Relaxed structures from a DFT study of the etch step (*N)2(*NH)Ge(NH2) + HF(g) + H2O(g) → (*N)2(*NH)GeF + H2O(g) + NH3(g) (HF replacing NH2, with H2O as the proton's relay; Ge in place of the reacting Si atom) on β-Si3N4(0001) with 6.0 NH2 and 6.0 NH per nm²

They can include metastable forms, forms that only their symmetry keeps from distorting, and reference structures, such as a clean host or a free molecule. Many lattices were held, and may come from another functional. Learned potentials proposed many of the starting structures, and made any amorphous part.

A slab (1 F, 1 Ge, 48 H, 69 N, 1 O and 44 Si atoms), relaxed in r2SCAN+rVV10 with the first 60 atoms held:
164
Lattice="13.1581 0 0 -6.5791 11.3953 0 0 0 25" pbc="T T F"
H 10.907 0.976 6
H 6.859 1.361 6
H 1.971 1.461 6
H 4.328 4.775 6
H 0.28 5.159 6
H 8.55 5.26 6
H -2.251 8.573 6
H 6.859 8.958 6
H 1.971 9.058 6
H 4.546 1.866 6.36
H -0.657 2.727 6.36
H 9.269 3.005 6.359
H -2.033 5.664 6.36
H 5.922 6.525 6.36
H 2.689 6.803 6.359
H 4.546 9.463 6.36
H -0.657 10.323 6.36
H -3.89 10.602 6.359
N 8.772 0 7.197
Si 10.487 0.212 7.197
Si 7.731 1.379 7.197
Si 1.52 2.207 7.197
N -0.203 2.392 7.197
N 4.609 2.426 7.197
N 8.752 2.779 7.197
N 2.193 3.798 7.197
Si 3.908 4.011 7.197
Si 1.152 5.177 7.197
Si 8.099 6.006 7.197
N -1.97 6.225 7.197
N 6.376 6.191 7.197
N 2.173 6.577 7.197
N -4.386 7.597 7.197
Si -2.672 7.809 7.197
Si 7.731 8.975 7.197
Si 1.52 9.804 7.197
N -0.203 9.989 7.197
N 4.609 10.023 7.197
N -4.406 10.375 7.197
N 4.386 0 8.649
N 10.985 1.02 8.649
N 1.97 1.372 8.649
N 6.783 1.406 8.649
Si 5.059 1.591 8.649
Si -1.152 2.42 8.649
Si 9.251 3.586 8.649
N -2.193 3.799 8.649
N 4.406 4.818 8.649
N 0.203 5.205 8.649
N 8.549 5.171 8.649
Si -1.52 5.389 8.649
Si 5.427 6.218 8.649
Si 2.672 7.384 8.649
N 4.386 7.597 8.649
N -2.173 8.617 8.649
N 1.97 8.969 8.649
N 6.782 9.003 8.649
Si 5.059 9.188 8.649
Si -1.152 10.017 8.649
Si -3.908 11.183 8.649
N 8.771 0.002 10.125
Si 10.491 0.201 10.1
Si 7.736 1.391 10.103
Si 1.503 2.209 10.095
N -0.222 2.4 10.099
N 4.616 2.412 10.098
N 8.754 2.796 10.094
N 2.192 3.798 10.145
Si 3.916 4.001 10.109
Si 1.158 5.191 10.108
Si 8.085 6.007 10.101
N -1.955 6.216 10.094
N 6.362 6.193 10.091
N 2.182 6.59 10.096
N -4.384 7.594 10.131
Si -2.664 7.798 10.1
Si 7.739 8.981 10.099
Si 1.509 9.807 10.099
N -0.216 9.985 10.091
N 4.618 10.013 10.092
N -4.384 10.369 10.084
N 1.963 1.335 11.508
N 1.956 8.974 11.55
Si -3.895 11.174 11.54
N 10.982 1.007 11.551
N 6.793 1.415 11.555
Si 5.073 1.582 11.557
Si -1.185 2.419 11.553
Si 9.236 3.61 11.554
N 10.953 3.813 11.634
N 4.418 4.805 11.561
N 0.221 5.224 11.57
N 8.528 5.184 11.557
Si -1.503 5.392 11.558
Si 5.421 6.213 11.553
Si 2.675 7.405 11.553
N 4.392 7.603 11.641
N -2.167 8.603 11.554
N 6.799 9.023 11.554
Si 5.078 9.191 11.555
Si -1.151 10 11.554
N -2.182 11.385 11.651
N 4.541 2.45 12.929
N 8.744 2.734 12.933
N 6.43 6.243 12.928
N -2.023 6.256 12.94
N 2.188 6.545 12.946
N -0.151 10.004 12.938
N 4.567 10.058 12.935
N -4.414 10.335 12.934
Si 10.471 0.233 13.019
Si 7.724 1.366 13.019
N -0.247 2.434 12.975
Si 3.932 4.045 13.046
Si 1.151 5.191 13.039
Si 8.119 6.02 13.02
Si -2.681 7.832 13.014
Si 7.719 8.968 13.022
Si 1.546 9.804 13.015
Ge 1.543 2.186 13.066
N 2.229 3.861 13.249
N -4.381 7.613 13.188
N 2.19 11.394 13.161
H 9.496 2.688 13.623
H -0.53 3.183 13.608
H -2.461 5.623 13.612
H 2.948 6.492 13.626
H 6.077 6.904 13.622
H 4.145 9.424 13.616
H -3.69 10.324 13.647
H -0.482 10.698 13.611
H 4.406 1.859 13.742
N 10.875 1.131 14.434
N 6.748 1.278 14.432
N 4.42 4.917 14.449
N 0.136 5.115 14.434
N 8.679 5.186 14.424
N -2.184 8.716 14.441
N 6.723 8.907 14.428
N 2.115 8.986 14.424
H 5.411 5.109 14.524
H -0.564 5.836 14.544
H -1.174 8.789 14.521
N 1.907 1.253 14.639
H 11.833 1.42 14.566
H 8.366 4.233 14.552
H 1.829 8.029 14.574
H 6.027 9.628 14.555
H 1.253 0.473 14.684
H 6.162 2.048 14.727
H 7.221 0.897 15.241
H 3.198 0.38 15.295
H 10.442 0.818 15.292
H 4.094 4.47 15.3
H 0.635 4.943 15.297
H 8.597 5.714 15.284
H -2.566 8.288 15.279
H 7.199 8.682 15.291
H 2.085 9.527 15.278
H -2.309 10.61 15.324
H 1.693 1.888 15.407
O -2.653 11.357 15.846
H 4.566 1.273 16.187
F 4.773 2.22 16.344

A slab (1 F, 1 Ge, 48 H, 69 N, 1 O and 44 Si atoms), relaxed in r2SCAN+rVV10 with the first 60 atoms held:
164
Lattice="13.1581 0 0 -6.5791 11.3953 0 0 0 25" pbc="T T F"
H 10.907 0.976 6
H 6.859 1.361 6
H 1.971 1.461 6
H 4.328 4.775 6
H 0.28 5.159 6
H 8.55 5.26 6
H -2.251 8.573 6
H 6.859 8.958 6
H 1.971 9.058 6
H 4.546 1.866 6.36
H -0.657 2.727 6.36
H 9.269 3.005 6.359
H -2.033 5.664 6.36
H 5.922 6.525 6.36
H 2.689 6.803 6.359
H 4.546 9.463 6.36
H -0.657 10.323 6.36
H -3.89 10.602 6.359
N 8.772 0 7.197
Si 10.487 0.212 7.197
Si 7.731 1.379 7.197
Si 1.52 2.207 7.197
N -0.203 2.392 7.197
N 4.609 2.426 7.197
N 8.752 2.779 7.197
N 2.193 3.798 7.197
Si 3.908 4.011 7.197
Si 1.152 5.177 7.197
Si 8.099 6.006 7.197
N -1.97 6.225 7.197
N 6.376 6.191 7.197
N 2.173 6.577 7.197
N -4.386 7.597 7.197
Si -2.672 7.809 7.197
Si 7.731 8.975 7.197
Si 1.52 9.804 7.197
N -0.203 9.989 7.197
N 4.609 10.023 7.197
N -4.406 10.375 7.197
N 4.386 0 8.649
N 10.985 1.02 8.649
N 1.97 1.372 8.649
N 6.783 1.406 8.649
Si 5.059 1.591 8.649
Si -1.152 2.42 8.649
Si 9.251 3.586 8.649
N -2.193 3.799 8.649
N 4.406 4.818 8.649
N 0.203 5.205 8.649
N 8.549 5.171 8.649
Si -1.52 5.389 8.649
Si 5.427 6.218 8.649
Si 2.672 7.384 8.649
N 4.386 7.597 8.649
N -2.173 8.617 8.649
N 1.97 8.969 8.649
N 6.782 9.003 8.649
Si 5.059 9.188 8.649
Si -1.152 10.017 8.649
Si -3.908 11.183 8.649
N 8.769 0.004 10.125
Si 10.489 0.201 10.1
Si 7.733 1.392 10.106
Si 1.503 2.209 10.089
N -0.222 2.397 10.102
N 4.613 2.413 10.097
N 8.752 2.796 10.094
N 2.191 3.797 10.147
Si 3.917 4.003 10.107
Si 1.159 5.193 10.107
Si 8.085 6.007 10.1
N -1.96 6.212 10.092
N 6.363 6.2 10.089
N 2.183 6.593 10.098
N -4.385 7.595 10.131
Si -2.665 7.796 10.1
Si 7.738 8.982 10.102
Si 1.509 9.809 10.098
N -0.215 9.984 10.09
N 4.622 10.015 10.093
N -4.382 10.37 10.087
N 1.959 1.329 11.506
Si 5.422 6.223 11.55
N 1.957 8.981 11.55
Si -3.886 11.169 11.543
N 10.98 1.003 11.554
N 6.788 1.417 11.559
Si 5.069 1.583 11.558
Si -1.188 2.41 11.556
Si 9.229 3.607 11.558
N 10.95 3.801 11.635
N 4.415 4.821 11.551
N 0.217 5.226 11.567
N 8.525 5.183 11.557
Si -1.508 5.38 11.55
Si 2.678 7.416 11.552
N 4.394 7.613 11.639
N -2.164 8.595 11.557
N 6.806 9.039 11.564
Si 5.083 9.2 11.56
Si -1.149 9.996 11.553
N -2.178 11.382 11.643
N 4.516 2.453 12.912
N 8.73 2.735 12.939
N -2.035 6.228 12.931
N 6.428 6.254 12.926
N 2.183 6.567 12.948
N -0.156 9.998 12.939
N 4.564 10.063 12.94
Si 10.46 0.234 13.021
Si 7.707 1.368 13.032
Ge 1.546 2.233 13.025
N -0.246 2.426 12.987
Si 3.939 4.056 13.035
Si 1.146 5.217 13.035
Si 8.116 6.025 13.019
Si -2.673 7.808 13.011
Si 7.731 8.976 13.034
Si 1.541 9.807 13.016
N -4.386 10.346 12.959
N 8.76 0.003 13.162
N 2.229 3.892 13.227
N -4.375 7.614 13.18
H 9.481 2.691 13.631
H -0.527 3.192 13.603
H -2.483 5.596 13.598
H 2.94 6.511 13.631
H 6.082 6.918 13.62
H 4.152 9.427 13.625
H -3.629 10.283 13.64
H -0.491 10.688 13.614
H 4.475 1.939 13.793
N 10.857 1.14 14.433
N 6.745 1.25 14.448
N 4.421 4.914 14.447
N 0.136 5.121 14.431
N 8.671 5.19 14.425
N 6.737 8.918 14.439
N 2.111 8.995 14.429
H 5.409 5.125 14.515
H -0.584 5.824 14.535
N -2.146 8.632 14.452
H -1.142 8.788 14.475
H 6.054 9.656 14.546
H 1.864 0.35 14.616
H 11.818 1.409 14.579
H 8.347 4.24 14.555
H 1.818 8.042 14.588
N 1.907 1.37 14.68
H 6.047 1.903 14.777
H 7.187 0.791 15.232
H 2.945 1.655 15.152
H 10.402 0.843 15.286
H 1.185 1.665 15.334
H 4.117 4.419 15.28
H 0.645 4.98 15.295
H 8.587 5.723 15.281
H -2.429 8.113 15.279
H 7.256 8.782 15.299
H 2.085 9.542 15.279
H -2.722 10.125 15.537
F 4.079 1.903 15.639
H 3.828 0.173 16.115
O -3.211 10.707 16.147

A slab (1 F, 1 Ge, 48 H, 69 N, 1 O and 44 Si atoms), relaxed in r2SCAN+rVV10 with the first 60 atoms held:
164
Lattice="13.1581 0 0 -6.5791 11.3953 0 0 0 25" pbc="T T F"
H 10.907 0.976 6
H 6.859 1.361 6
H 1.971 1.461 6
H 4.328 4.775 6
H 0.28 5.159 6
H 8.55 5.26 6
H -2.251 8.573 6
H 6.859 8.958 6
H 1.971 9.058 6
H 4.546 1.866 6.36
H -0.657 2.727 6.36
H 9.269 3.005 6.359
H -2.033 5.664 6.36
H 5.922 6.525 6.36
H 2.689 6.803 6.359
H 4.546 9.463 6.36
H -0.657 10.323 6.36
H -3.89 10.602 6.359
N 8.772 0 7.197
Si 10.487 0.212 7.197
Si 7.731 1.379 7.197
Si 1.52 2.207 7.197
N -0.203 2.392 7.197
N 4.609 2.426 7.197
N 8.752 2.779 7.197
N 2.193 3.798 7.197
Si 3.908 4.011 7.197
Si 1.152 5.177 7.197
Si 8.099 6.006 7.197
N -1.97 6.225 7.197
N 6.376 6.191 7.197
N 2.173 6.577 7.197
N -4.386 7.597 7.197
Si -2.672 7.809 7.197
Si 7.731 8.975 7.197
Si 1.52 9.804 7.197
N -0.203 9.989 7.197
N 4.609 10.023 7.197
N -4.406 10.375 7.197
N 4.386 0 8.649
N 10.985 1.02 8.649
N 1.97 1.372 8.649
N 6.783 1.406 8.649
Si 5.059 1.591 8.649
Si -1.152 2.42 8.649
Si 9.251 3.586 8.649
N -2.193 3.799 8.649
N 4.406 4.818 8.649
N 0.203 5.205 8.649
N 8.549 5.171 8.649
Si -1.52 5.389 8.649
Si 5.427 6.218 8.649
Si 2.672 7.384 8.649
N 4.386 7.597 8.649
N -2.173 8.617 8.649
N 1.97 8.969 8.649
N 6.782 9.003 8.649
Si 5.059 9.188 8.649
Si -1.152 10.017 8.649
Si -3.908 11.183 8.649
N 8.77 0.004 10.124
Si 10.489 0.201 10.1
Si 7.734 1.392 10.106
Si 1.503 2.209 10.09
N -0.222 2.397 10.102
N 4.612 2.413 10.097
N 8.752 2.796 10.094
N 2.191 3.797 10.145
Si 3.916 4.003 10.107
Si 1.159 5.193 10.108
Si 8.085 6.007 10.101
N -1.959 6.213 10.092
N 6.363 6.199 10.089
N 2.183 6.592 10.097
N -4.385 7.595 10.13
Si -2.666 7.797 10.099
Si 7.738 8.982 10.102
Si 1.509 9.809 10.098
N -0.215 9.984 10.09
N 4.621 10.015 10.093
N -4.382 10.37 10.087
N 1.958 1.329 11.507
N 1.956 8.981 11.55
Si -3.887 11.17 11.543
N 10.98 1.003 11.554
N 6.789 1.417 11.559
Si 5.07 1.583 11.557
Si -1.188 2.411 11.555
Si 9.229 3.607 11.558
N 10.95 3.802 11.634
N 4.415 4.819 11.552
N 0.217 5.227 11.567
N 8.525 5.183 11.558
Si -1.508 5.381 11.55
Si 5.421 6.222 11.55
Si 2.677 7.415 11.552
N 4.394 7.613 11.639
N -2.164 8.596 11.556
N 6.806 9.04 11.564
Si 5.083 9.199 11.559
Si -1.149 9.996 11.553
N -2.178 11.382 11.642
N 4.518 2.453 12.912
N 8.732 2.735 12.939
N -2.034 6.23 12.931
N 6.427 6.254 12.927
N 2.183 6.566 12.948
N -0.157 9.997 12.94
N 4.563 10.062 12.939
Si 10.46 0.233 13.021
Si 7.708 1.369 13.032
Ge 1.544 2.231 13.028
N -0.248 2.429 12.986
Si 3.938 4.055 13.036
Si 1.146 5.216 13.035
Si 8.115 6.025 13.019
Si -2.674 7.809 13.01
Si 7.731 8.977 13.033
Si 1.541 9.806 13.017
N -4.382 10.342 12.959
N 8.759 0.003 13.163
N 2.228 3.891 13.228
N -4.377 7.614 13.18
H 9.48 2.694 13.633
H -0.528 3.195 13.603
H -2.478 5.599 13.601
H 2.941 6.508 13.63
H 6.079 6.915 13.622
H 4.149 9.425 13.622
H -3.616 10.266 13.629
H -0.493 10.684 13.617
H 4.473 1.933 13.787
N 10.86 1.135 14.436
N 6.743 1.254 14.447
N 4.418 4.915 14.446
N 0.136 5.121 14.432
N 8.671 5.191 14.425
N -2.158 8.643 14.448
N 6.737 8.923 14.439
N 2.111 8.996 14.43
H 5.406 5.123 14.521
H -0.578 5.829 14.542
H -1.154 8.794 14.487
H 6.051 9.659 14.539
H 1.855 0.341 14.591
H 11.822 1.408 14.57
H 8.349 4.241 14.557
H 1.821 8.042 14.592
N 1.909 1.358 14.674
H 6.056 1.921 14.769
H 7.189 0.807 15.236
H 2.962 1.645 15.162
H 10.427 0.812 15.29
H 1.19 1.649 15.333
H 4.106 4.428 15.281
H 0.646 4.973 15.294
H 8.588 5.724 15.282
H -2.464 8.146 15.28
H 7.256 8.796 15.3
H 2.087 9.544 15.279
H -2.721 10.143 15.565
F 4.059 1.898 15.656
H 3.813 0.167 16.18
O -3.2 10.69 16.212

A slab (1 F, 1 Ge, 48 H, 69 N, 1 O and 44 Si atoms), relaxed in r2SCAN+rVV10 with the first 60 atoms held:
164
Lattice="13.1581 0 0 -6.5791 11.3953 0 0 0 25" pbc="T T F"
H 10.907 0.976 6
H 6.859 1.361 6
H 1.971 1.461 6
H 4.328 4.775 6
H 0.28 5.159 6
H 8.55 5.26 6
H -2.251 8.573 6
H 6.859 8.958 6
H 1.971 9.058 6
H 4.546 1.866 6.36
H -0.657 2.727 6.36
H 9.269 3.005 6.359
H -2.033 5.664 6.36
H 5.922 6.525 6.36
H 2.689 6.803 6.359
H 4.546 9.463 6.36
H -0.657 10.323 6.36
H -3.89 10.602 6.359
N 8.772 0 7.197
Si 10.487 0.212 7.197
Si 7.731 1.379 7.197
Si 1.52 2.207 7.197
N -0.203 2.392 7.197
N 4.609 2.426 7.197
N 8.752 2.779 7.197
N 2.193 3.798 7.197
Si 3.908 4.011 7.197
Si 1.152 5.177 7.197
Si 8.099 6.006 7.197
N -1.97 6.225 7.197
N 6.376 6.191 7.197
N 2.173 6.577 7.197
N -4.386 7.597 7.197
Si -2.672 7.809 7.197
Si 7.731 8.975 7.197
Si 1.52 9.804 7.197
N -0.203 9.989 7.197
N 4.609 10.023 7.197
N -4.406 10.375 7.197
N 4.386 0 8.649
N 10.985 1.02 8.649
N 1.97 1.372 8.649
N 6.783 1.406 8.649
Si 5.059 1.591 8.649
Si -1.152 2.42 8.649
Si 9.251 3.586 8.649
N -2.193 3.799 8.649
N 4.406 4.818 8.649
N 0.203 5.205 8.649
N 8.549 5.171 8.649
Si -1.52 5.389 8.649
Si 5.427 6.218 8.649
Si 2.672 7.384 8.649
N 4.386 7.597 8.649
N -2.173 8.617 8.649
N 1.97 8.969 8.649
N 6.782 9.003 8.649
Si 5.059 9.188 8.649
Si -1.152 10.017 8.649
Si -3.908 11.183 8.649
Si 10.501 0.201 10.1
Si 7.745 1.374 10.091
Si 1.499 2.192 10.134
N -0.224 2.395 10.095
N 4.619 2.42 10.087
N 8.752 2.785 10.085
Si 3.907 4.004 10.105
Si 1.159 5.182 10.106
Si 8.08 6.01 10.097
N -1.957 6.22 10.089
N 6.357 6.197 10.093
N 2.183 6.586 10.091
N -4.386 7.597 10.131
Si -2.666 7.801 10.1
Si 7.739 8.986 10.1
Si 1.508 9.8 10.101
N -0.217 9.986 10.094
N 4.628 10.014 10.097
N -4.381 10.374 10.093
N 2.204 11.386 10.123
N 2.188 3.785 10.153
N 6.806 1.379 11.535
Si 5.095 1.603 11.54
Si -1.183 2.441 11.543
Si 9.224 3.606 11.536
N 4.377 4.836 11.546
N 8.517 5.176 11.547
Si -1.502 5.387 11.543
N 10.993 1.013 11.554
N 1.915 1.314 11.584
N 10.934 3.817 11.612
N 0.218 5.223 11.56
Si 5.408 6.215 11.551
Si 2.671 7.392 11.553
N -2.168 8.604 11.559
N 1.948 8.964 11.554
N 6.8 9.018 11.56
Si 5.078 9.196 11.563
Si -1.158 10.012 11.556
Si -3.895 11.177 11.558
N 4.397 0.011 11.656
N 4.387 7.613 11.652
N 4.693 2.538 12.894
N -0.257 2.568 12.95
N 8.713 2.729 12.913
N -2.022 6.234 12.929
N 6.419 6.218 12.928
N 2.187 6.509 12.934
N -0.165 9.998 12.949
N 4.569 10.073 12.947
N -4.385 10.286 12.943
Si 10.455 0.243 13.01
Si 7.709 1.349 13.008
Si 3.914 4.043 13.027
Si 1.156 5.148 13.028
Si 8.106 5.993 13.013
Si -2.675 7.806 13.009
Si 7.731 8.921 13.016
Si 1.533 9.791 13.017
Ge 1.506 2.084 13.232
N 8.785 7.572 13.178
N 2.18 11.382 13.169
N 2.21 3.802 13.276
H -0.497 3.378 13.522
H 4.362 1.916 13.628
H -2.443 5.597 13.605
H 2.952 6.458 13.609
H 6.073 6.871 13.632
H 4.12 9.438 13.612
H -0.499 10.688 13.624
H 9.398 2.806 13.656
H -3.661 10.286 13.657
H -5.501 11.238 14.23
H 11.448 1.956 14.331
N 10.923 1.097 14.448
N 6.737 1.28 14.43
F 2.927 1.462 14.361
N 4.36 4.95 14.432
N 0.134 5.127 14.428
N 8.65 5.154 14.431
N 6.735 8.864 14.423
N 2.112 8.963 14.415
H -0.524 5.888 14.534
H 1.835 8 14.549
N -2.181 8.633 14.465
H -1.182 8.822 14.492
H 5.996 9.548 14.512
N 0.715 0.727 14.607
H 6.103 2.035 14.646
H 8.231 4.249 14.602
H 5.341 5.13 14.59
H -0.309 0.699 14.651
H 10.214 1.177 15.164
H 7.167 0.895 15.259
H 3.9 4.631 15.275
H 0.629 4.935 15.289
H 8.596 5.727 15.265
H -2.442 8.082 15.279
H 7.248 8.765 15.292
H 2.086 9.488 15.279
H 1.118 0.823 15.533
H 3.294 0.188 15.575
H -2.897 10.107 15.577
O -3.342 10.783 16.121

A slab (1 F, 1 Ge, 48 H, 69 N, 1 O and 44 Si atoms), relaxed in r2SCAN+rVV10 with the first 60 atoms held:
164
Lattice="13.1581 0 0 -6.5791 11.3953 0 0 0 25" pbc="T T F"
H 10.907 0.976 6
H 6.859 1.361 6
H 1.971 1.461 6
H 4.328 4.775 6
H 0.28 5.159 6
H 8.55 5.26 6
H -2.251 8.573 6
H 6.859 8.958 6
H 1.971 9.058 6
H 4.546 1.866 6.36
H -0.657 2.727 6.36
H 9.269 3.005 6.359
H -2.033 5.664 6.36
H 5.922 6.525 6.36
H 2.689 6.803 6.359
H 4.546 9.463 6.36
H -0.657 10.323 6.36
H -3.89 10.602 6.359
N 8.772 0 7.197
Si 10.487 0.212 7.197
Si 7.731 1.379 7.197
Si 1.52 2.207 7.197
N -0.203 2.392 7.197
N 4.609 2.426 7.197
N 8.752 2.779 7.197
N 2.193 3.798 7.197
Si 3.908 4.011 7.197
Si 1.152 5.177 7.197
Si 8.099 6.006 7.197
N -1.97 6.225 7.197
N 6.376 6.191 7.197
N 2.173 6.577 7.197
N -4.386 7.597 7.197
Si -2.672 7.809 7.197
Si 7.731 8.975 7.197
Si 1.52 9.804 7.197
N -0.203 9.989 7.197
N 4.609 10.023 7.197
N -4.406 10.375 7.197
N 4.386 0 8.649
N 10.985 1.02 8.649
N 1.97 1.372 8.649
N 6.783 1.406 8.649
Si 5.059 1.591 8.649
Si -1.152 2.42 8.649
Si 9.251 3.586 8.649
N -2.193 3.799 8.649
N 4.406 4.818 8.649
N 0.203 5.205 8.649
N 8.549 5.171 8.649
Si -1.52 5.389 8.649
Si 5.427 6.218 8.649
Si 2.672 7.384 8.649
N 4.386 7.597 8.649
N -2.173 8.617 8.649
N 1.97 8.969 8.649
N 6.782 9.003 8.649
Si 5.059 9.188 8.649
Si -1.152 10.017 8.649
Si -3.908 11.183 8.649
Si 10.5 0.199 10.099
Si 7.746 1.375 10.091
Si 1.5 2.197 10.129
N -0.224 2.395 10.096
N 4.621 2.423 10.086
N 8.752 2.787 10.087
N 2.188 3.789 10.149
Si 3.907 4.006 10.105
Si 1.158 5.183 10.106
Si 8.08 6.01 10.098
N -1.957 6.22 10.09
N 6.357 6.196 10.093
N 2.18 6.586 10.091
N -4.385 7.596 10.132
Si -2.666 7.802 10.101
Si 7.738 8.984 10.101
Si 1.508 9.799 10.101
N -0.217 9.986 10.094
N 4.626 10.013 10.096
N -4.381 10.371 10.091
N 2.204 11.386 10.124
N 6.807 1.38 11.535
Si 5.096 1.605 11.538
Si -1.181 2.435 11.547
Si 9.225 3.608 11.54
N 4.376 4.836 11.547
N 8.518 5.179 11.55
Si -1.506 5.387 11.546
N 10.991 1.011 11.554
N 1.931 1.321 11.569
N 10.937 3.813 11.622
N 0.216 5.217 11.563
Si 5.407 6.217 11.552
Si 2.669 7.39 11.555
N -2.168 8.607 11.56
N 1.945 8.961 11.555
N 6.798 9.015 11.559
Si 5.079 9.194 11.561
Si -1.159 10.014 11.555
Si -3.894 11.176 11.553
N 4.399 0.014 11.653
N 4.385 7.612 11.652
N 4.702 2.541 12.894
N 8.715 2.729 12.917
N -2.035 6.237 12.927
N 6.416 6.223 12.931
N 2.187 6.503 12.935
N -0.166 10.002 12.948
N 4.566 10.07 12.943
N -4.403 10.31 12.933
Si 10.453 0.239 13.007
Si 7.709 1.35 13.008
N -0.25 2.54 12.957
Si 3.915 4.042 13.028
Si 1.157 5.139 13.027
Si 8.105 6.007 13.011
Si -2.683 7.815 13.01
Si 7.726 8.95 13.024
Si 1.53 9.79 13.016
Ge 1.519 2.064 13.218
N -4.381 7.589 13.182
N 2.177 11.381 13.17
N 2.211 3.792 13.279
H -0.479 3.354 13.53
H 4.372 1.916 13.626
H -2.469 5.6 13.595
H 2.954 6.452 13.609
H 6.077 6.891 13.625
H 4.127 9.434 13.613
H -0.497 10.698 13.619
H 9.407 2.796 13.655
H -3.755 10.407 13.707
F 2.932 1.435 14.334
N 6.734 1.277 14.432
H 11.46 1.93 14.355
N 4.357 4.949 14.433
N 0.126 5.119 14.423
N 8.654 5.165 14.427
N 6.731 8.876 14.432
N 2.105 8.96 14.415
N 10.916 1.082 14.451
H -0.548 5.871 14.496
H 1.828 7.996 14.542
N -2.158 8.617 14.474
H -1.161 8.821 14.456
H 6 9.568 14.527
H -0.281 0.586 14.598
H 6.115 2.045 14.647
H 8.241 4.255 14.587
H 5.337 5.145 14.584
N 0.705 0.819 14.747
H -5.311 11.375 14.885
H 10.208 1.152 15.168
H 7.182 0.909 15.26
H 3.905 4.627 15.279
H 0.627 4.982 15.292
H 8.591 5.731 15.265
H -2.357 8.018 15.272
H 7.249 8.769 15.296
H 2.068 9.481 15.281
H -2.973 10.001 15.48
H 3.269 0.104 15.581
H 0.761 1.349 15.614
O -3.522 10.643 15.982

A slab (1 F, 1 Ge, 48 H, 69 N, 1 O and 44 Si atoms), relaxed in r2SCAN+rVV10 with the first 60 atoms held:
164
Lattice="13.1581 0 0 -6.5791 11.3953 0 0 0 25" pbc="T T F"
H 10.907 0.976 6
H 6.859 1.361 6
H 1.971 1.461 6
H 4.328 4.775 6
H 0.28 5.159 6
H 8.55 5.26 6
H -2.251 8.573 6
H 6.859 8.958 6
H 1.971 9.058 6
H 4.546 1.866 6.36
H -0.657 2.727 6.36
H 9.269 3.005 6.359
H -2.033 5.664 6.36
H 5.922 6.525 6.36
H 2.689 6.803 6.359
H 4.546 9.463 6.36
H -0.657 10.323 6.36
H -3.89 10.602 6.359
N 8.772 0 7.197
Si 10.487 0.212 7.197
Si 7.731 1.379 7.197
Si 1.52 2.207 7.197
N -0.203 2.392 7.197
N 4.609 2.426 7.197
N 8.752 2.779 7.197
N 2.193 3.798 7.197
Si 3.908 4.011 7.197
Si 1.152 5.177 7.197
Si 8.099 6.006 7.197
N -1.97 6.225 7.197
N 6.376 6.191 7.197
N 2.173 6.577 7.197
N -4.386 7.597 7.197
Si -2.672 7.809 7.197
Si 7.731 8.975 7.197
Si 1.52 9.804 7.197
N -0.203 9.989 7.197
N 4.609 10.023 7.197
N -4.406 10.375 7.197
N 4.386 0 8.649
N 10.985 1.02 8.649
N 1.97 1.372 8.649
N 6.783 1.406 8.649
Si 5.059 1.591 8.649
Si -1.152 2.42 8.649
Si 9.251 3.586 8.649
N -2.193 3.799 8.649
N 4.406 4.818 8.649
N 0.203 5.205 8.649
N 8.549 5.171 8.649
Si -1.52 5.389 8.649
Si 5.427 6.218 8.649
Si 2.672 7.384 8.649
N 4.386 7.597 8.649
N -2.173 8.617 8.649
N 1.97 8.969 8.649
N 6.782 9.003 8.649
Si 5.059 9.188 8.649
Si -1.152 10.017 8.649
Si -3.908 11.183 8.649
N 8.767 0.004 10.121
Si 10.487 0.201 10.101
Si 7.736 1.394 10.101
Si 1.506 2.216 10.081
N -0.221 2.393 10.107
N 4.617 2.418 10.093
N 8.758 2.796 10.095
N 2.191 3.805 10.141
Si 3.915 4.005 10.105
Si 1.157 5.197 10.108
Si 8.086 6.003 10.101
N -1.956 6.212 10.095
N 6.362 6.192 10.091
N 2.179 6.596 10.098
N -4.382 7.59 10.125
Si -2.664 7.797 10.101
Si 7.737 8.974 10.1
Si 1.505 9.81 10.099
N -0.22 9.988 10.094
N 4.618 10.014 10.092
N -4.388 10.37 10.09
N 1.996 1.358 11.487
N 6.796 8.992 11.547
Si -3.899 11.175 11.545
N 10.969 1.003 11.555
N 6.789 1.425 11.553
Si 5.069 1.589 11.551
Si -1.179 2.394 11.568
Si 9.243 3.603 11.56
N 4.416 4.815 11.554
N 0.217 5.221 11.568
N 8.531 5.176 11.557
Si -1.508 5.382 11.557
Si 5.421 6.223 11.552
Si 2.67 7.42 11.553
N 4.387 7.608 11.643
N -2.174 8.608 11.557
N 1.953 8.986 11.551
Si 5.082 9.194 11.555
Si -1.157 10.005 11.558
N 10.965 3.795 11.652
N -2.185 11.393 11.655
N 4.534 2.47 12.92
N 8.746 2.731 12.944
N -2.038 6.248 12.927
N 6.423 6.233 12.934
N 2.164 6.572 12.946
N -0.158 10.002 12.943
N 4.586 10.069 12.931
N -4.468 10.361 12.923
Si 10.471 0.228 13.032
Si 7.719 1.366 13.014
Ge 1.557 2.243 12.998
N -0.228 2.356 13.003
Si 3.928 4.067 13.036
Si 1.133 5.22 13.042
Si 8.116 6.022 13.015
Si -2.691 7.829 13.013
Si 7.706 8.975 13.028
Si 1.541 9.807 13.022
N 8.76 0.004 13.161
N 2.224 3.898 13.243
N -4.391 7.613 13.171
H 9.506 2.677 13.624
H -2.47 5.616 13.604
H 2.914 6.544 13.638
H 6.08 6.91 13.618
H -0.509 10.664 13.635
H 4.32 1.854 13.697
H -0.56 3.033 13.689
H 4.271 9.438 13.666
H -4.034 10.639 13.794
N 6.711 1.308 14.422
F 2.158 1.388 14.432
N 4.397 4.934 14.445
N 0.125 5.125 14.435
N 8.679 5.196 14.425
N 2.101 8.999 14.437
N 10.854 1.104 14.469
N -2.163 8.631 14.471
H -1.158 8.78 14.491
N 6.736 8.901 14.452
H 6.155 2.126 14.631
H 8.387 4.237 14.553
H 5.373 5.155 14.586
H -0.584 5.834 14.56
H 1.779 8.061 14.626
H 6.21 9.736 14.684
H 11.816 1.071 14.787
H 10.263 0.811 15.239
H 7.182 0.98 15.256
H 3.942 4.637 15.298
H 0.61 4.916 15.297
H 8.594 5.727 15.282
H -2.429 8.072 15.279
H 7.297 8.641 15.257
H 2.147 9.562 15.275
H -2.896 10.072 15.412
H 3.142 0.118 15.635
O -3.389 10.642 16.046
H 0.613 1.179 16.142
N 0.228 0.282 16.421
H -5.554 11.043 16.377
H -0.019 0.368 17.402
